Relaxed crystal structures

W2Cu (I4/mcm), relaxed in r2SCAN:
{"group": "I4/mcm", "cell": {"a": 5.939, "c": 4.895}, "sites": [["W", "8h", 0.1548, 0.6548, 0], ["Cu", "4a", 0, 0, 0.25]]}

LaC2 (I4/mcm), relaxed in r2SCAN:
{"group": "I4/mcm", "cell": {"a": 5.369, "c": 6.751}, "sites": [["C", "8h", 0.0838, 0.5838, 0], ["La", "4a", 0, 0, 0.25]]}

Cs2K (I4/mcm), relaxed in r2SCAN:
{"group": "I4/mcm", "cell": {"a": 11.556, "c": 10.044}, "sites": [["Cs", "8h", 0.1614, 0.6614, 0], ["K", "4a", 0, 0, 0.25]]}

Ta2Si (I4/mcm), relaxed in PBEsol:
{"group": "I4/mcm", "cell": {"a": 6.137, "c": 5.038}, "sites": [["Ta", "8h", 0.1631, 0.6631, 0], ["Si", "4a", 0, 0, 0.25]]}
